Relaxed structures: Cd(0001) on LiF(110) (rock salt structure)

The metal film is strained to fit the substrate, and the learned potential PET-MAD placed it. DFT then relaxed the substrate's upper half and the film's two nearest planes, with the rest of the film rigid.

The interface (44 Cd, 42 F and 42 Li atoms), relaxed in r2SCAN+rVV10:
128
Lattice="2.8095 3.9732 0 -14.0475 7.9465 0 0 0 29.8079" pbc="T T F"
F -2.813 1.988 5.5
F -0.003 1.988 5.5
F -8.432 5.961 5.5
F -5.622 5.961 5.5
F -2.813 5.961 5.5
F -11.241 9.934 5.5
F -8.432 9.934 5.5
Li -5.62 3.967 5.62
Li -2.81 3.967 5.62
Li -0.001 3.967 5.62
Li -11.239 7.94 5.62
Li -8.429 7.94 5.62
Li -5.62 7.94 5.62
Li -11.239 11.913 5.62
Li -1.409 1.984 6.802
Li 1.401 1.984 6.802
Li -9.837 5.958 6.802
Li -7.028 5.958 6.802
Li -4.218 5.957 6.802
Li -1.409 5.957 6.802
Li -9.837 9.931 6.802
F -7.026 3.974 6.854
F -4.217 3.974 6.854
F -1.407 3.974 6.854
F 1.402 3.974 6.854
F -12.645 7.948 6.854
F -9.836 7.948 6.854
F -7.026 7.948 6.854
Li 0 0 8.313
F -2.809 1.987 8.313
F 0 1.987 8.313
Li -5.619 3.973 8.313
Li -2.809 3.973 8.313
Li 0 3.973 8.313
F -8.428 5.96 8.313
F -5.619 5.96 8.313
F -2.809 5.96 8.313
Li -11.238 7.947 8.313
Li -8.428 7.947 8.313
Li -5.619 7.947 8.313
F -11.238 9.933 8.313
F -8.428 9.933 8.313
Li -1.407 1.99 9.678
Li 1.405 1.986 9.666
F -7.024 3.975 9.687
F -4.213 3.978 9.7
F -1.406 3.976 9.686
F 1.403 3.972 9.697
Li -9.834 5.961 9.678
Li -7.025 5.957 9.679
Li -4.214 5.969 9.676
Li -1.405 5.963 9.679
F -12.644 7.949 9.692
F -9.833 7.947 9.689
F -7.027 7.947 9.698
Li -9.832 9.934 9.678
F -2.81 1.989 11.146
F -0.009 1.984 11.133
F -8.434 5.954 11.146
F -5.623 5.966 11.145
F -2.805 5.974 11.142
F -11.234 9.937 11.133
F -8.432 9.941 11.144
Li -5.61 3.984 11.188
Li -2.807 3.981 11.177
Li -0.006 3.978 11.176
Li 2.807 3.974 11.176
Li -11.236 7.947 11.185
Li -8.434 7.948 11.174
Li -5.633 7.95 11.191
Li -1.405 2.021 12.418
Li -7.027 5.927 12.421
Li -1.407 5.936 12.417
Li -9.836 5.982 12.416
Li -4.22 6.016 12.401
Li -12.643 9.918 12.364
Li -9.835 9.933 12.42
F -7.021 3.977 12.462
F -4.189 3.999 12.502
F -1.406 3.977 12.454
F 1.398 3.955 12.49
F -9.827 7.949 12.468
F -7.056 7.946 12.495
F -12.654 7.967 12.478
Cd -3.509 4.288 15.046
Cd -8.111 7.923 15.013
Cd 1.316 3.6 15.082
Cd -12.957 8.62 15.209
Cd -3.262 7.197 15.432
Cd -8.378 5.034 15.523
Cd -10.661 6.835 15.535
Cd -1.206 2.494 15.606
Cd -0.969 5.381 15.573
Cd -5.814 6.116 15.585
Cd -10.42 9.718 15.588
Cd -4.421 3.029 18.224
Cd -11.074 11.341 18.189
Cd -2.122 1.204 18.337
Cd -6.719 4.819 18.328
Cd -9.026 6.641 18.263
Cd -6.475 7.718 18.346
Cd 0.436 2.297 18.371
Cd -1.877 4.103 18.368
Cd -4.157 5.902 18.391
Cd -11.337 8.44 18.36
Cd -8.77 9.515 18.383
Cd -1.191 2.546 21.21
Cd 1.363 3.63 21.21
Cd -3.49 4.352 21.21
Cd -8.343 5.074 21.21
Cd -0.936 5.436 21.21
Cd -5.789 6.158 21.21
Cd -10.641 6.88 21.21
Cd -3.235 7.242 21.21
Cd -8.087 7.964 21.21
Cd -12.94 8.686 21.21
Cd -10.386 9.77 21.21
Cd -2.128 1.221 23.996
Cd 0.426 2.305 23.996
Cd -4.426 3.027 23.996
Cd -1.872 4.111 23.996
Cd -6.725 4.833 23.996
Cd -4.171 5.917 23.996
Cd -9.024 6.639 23.996
Cd -6.47 7.723 23.996
Cd -11.323 8.445 23.996
Cd -8.768 9.529 23.996
Cd -11.067 11.335 23.996

The strained film alone (44 Cd atoms), relaxed in r2SCAN+rVV10:
44
Lattice="2.8095 3.9732 0 -14.0475 7.9465 0 0 0 29.8079" pbc="T T F"
Cd -3.526 4.328 15.314
Cd -8.118 7.94 15.299
Cd 1.333 3.604 15.358
Cd -12.973 8.664 15.417
Cd -1.229 2.526 15.504
Cd -8.374 5.049 15.496
Cd -0.971 5.411 15.514
Cd -5.821 6.133 15.488
Cd -10.672 6.856 15.5
Cd -3.27 7.216 15.464
Cd -10.415 9.744 15.508
Cd -2.131 1.206 18.325
Cd 0.422 2.295 18.328
Cd -4.43 3.021 18.3
Cd -6.73 4.822 18.324
Cd -9.029 6.633 18.308
Cd -6.478 7.713 18.347
Cd -11.332 8.435 18.34
Cd -8.772 9.513 18.35
Cd -11.075 11.325 18.319
Cd -1.881 4.101 18.357
Cd -4.173 5.902 18.354
Cd -1.191 2.546 21.21
Cd 1.363 3.63 21.21
Cd -3.49 4.352 21.21
Cd -8.343 5.074 21.21
Cd -0.936 5.436 21.21
Cd -5.789 6.158 21.21
Cd -10.641 6.88 21.21
Cd -3.235 7.242 21.21
Cd -8.087 7.964 21.21
Cd -12.94 8.686 21.21
Cd -10.386 9.77 21.21
Cd -2.128 1.221 23.996
Cd 0.426 2.305 23.996
Cd -4.426 3.027 23.996
Cd -1.872 4.111 23.996
Cd -6.725 4.833 23.996
Cd -4.171 5.917 23.996
Cd -9.024 6.639 23.996
Cd -6.47 7.723 23.996
Cd -11.323 8.445 23.996
Cd -8.768 9.529 23.996
Cd -11.067 11.335 23.996

The substrate's slab alone (42 F and 42 Li atoms), relaxed in r2SCAN+rVV10:
84
Lattice="2.8095 3.9732 0 -14.0475 7.9465 0 0 0 29.8079" pbc="T T F"
F -2.813 1.988 5.5
F -0.003 1.988 5.5
F -8.432 5.961 5.5
F -5.622 5.961 5.5
F -2.813 5.961 5.5
F -11.241 9.934 5.5
F -8.432 9.934 5.5
Li -5.62 3.967 5.62
Li -2.81 3.967 5.62
Li -0.001 3.967 5.62
Li -11.239 7.94 5.62
Li -8.429 7.94 5.62
Li -5.62 7.94 5.62
Li -11.239 11.913 5.62
Li -1.409 1.984 6.802
Li 1.401 1.984 6.802
Li -9.837 5.958 6.802
Li -7.028 5.958 6.802
Li -4.218 5.957 6.802
Li -1.409 5.957 6.802
Li -9.837 9.931 6.802
F -7.026 3.974 6.854
F -4.217 3.974 6.854
F -1.407 3.974 6.854
F 1.402 3.974 6.854
F -12.645 7.948 6.854
F -9.836 7.948 6.854
F -7.026 7.948 6.854
Li 0 0 8.313
F -2.809 1.987 8.313
F 0 1.987 8.313
Li -5.619 3.973 8.313
Li -2.809 3.973 8.313
Li 0 3.973 8.313
F -8.428 5.96 8.313
F -5.619 5.96 8.313
F -2.809 5.96 8.313
Li -11.238 7.947 8.313
Li -8.428 7.947 8.313
Li -5.619 7.947 8.313
F -11.238 9.933 8.313
F -8.428 9.933 8.313
Li -1.407 1.987 9.657
Li 1.403 1.987 9.657
F -4.216 3.973 9.681
F -1.406 3.973 9.681
F 1.403 3.973 9.681
Li -9.835 5.96 9.657
Li -7.026 5.96 9.657
Li -4.216 5.96 9.657
Li -1.407 5.96 9.657
F -12.644 7.947 9.681
F -9.835 7.947 9.681
F -7.025 7.947 9.681
F -4.216 7.946 9.681
Li -9.835 9.933 9.657
F -2.812 1.987 11.12
F -0.003 1.986 11.12
F -8.431 5.96 11.12
F -5.622 5.96 11.12
F -2.812 5.96 11.12
F -11.241 9.933 11.12
F -8.431 9.933 11.12
Li -5.622 3.973 11.184
Li -2.812 3.973 11.184
Li -0.003 3.973 11.184
Li 2.807 3.973 11.184
Li -11.241 7.946 11.184
Li -8.431 7.946 11.184
Li -5.622 7.946 11.184
Li -1.408 1.986 12.353
Li 1.402 1.986 12.353
Li -9.836 5.959 12.353
Li -7.027 5.959 12.353
Li -4.217 5.959 12.353
Li -1.408 5.959 12.353
Li -9.836 9.933 12.353
F -4.218 3.973 12.468
F -1.408 3.973 12.468
F 1.401 3.973 12.468
F -12.646 7.946 12.468
F -9.837 7.946 12.468
F -7.027 7.946 12.468
F -4.218 7.946 12.468

The strained film alone (44 Cd atoms), relaxed in r2SCAN+rVV10:
44
Lattice="2.8095 3.9732 0 -14.0475 7.9465 0 0 0 29.8079" pbc="T T F"
Cd -1.192 2.499 14.527
Cd 1.362 3.583 14.527
Cd -3.491 4.305 14.527
Cd -8.343 5.027 14.528
Cd -0.937 5.389 14.527
Cd -5.789 6.111 14.527
Cd -10.642 6.833 14.527
Cd -3.235 7.194 14.527
Cd -8.088 7.917 14.527
Cd -12.941 8.639 14.527
Cd -10.387 9.723 14.527
Cd -2.119 1.202 17.451
Cd 0.435 2.286 17.451
Cd -4.418 3.008 17.451
Cd -1.864 4.092 17.451
Cd -6.716 4.814 17.451
Cd -4.162 5.898 17.451
Cd -9.015 6.62 17.451
Cd -6.461 7.704 17.451
Cd -11.314 8.426 17.451
Cd -8.76 9.51 17.451
Cd -11.059 11.316 17.451
Cd -1.179 2.503 20.369
Cd 1.375 3.586 20.369
Cd -3.478 4.309 20.369
Cd -8.331 5.031 20.369
Cd -0.924 5.393 20.369
Cd -5.777 6.115 20.369
Cd -10.629 6.837 20.369
Cd -3.223 7.199 20.369
Cd -8.075 7.921 20.369
Cd -12.928 8.643 20.369
Cd -10.374 9.727 20.369
Cd 0.438 2.262 23.154
Cd -4.415 2.984 23.154
Cd -1.86 4.068 23.154
Cd -6.713 4.79 23.154
Cd 0.694 5.152 23.154
Cd -4.159 5.874 23.154
Cd -9.012 6.596 23.154
Cd -6.458 7.68 23.154
Cd -11.311 8.402 23.154
Cd -8.757 9.486 23.154
Cd -11.055 11.292 23.154
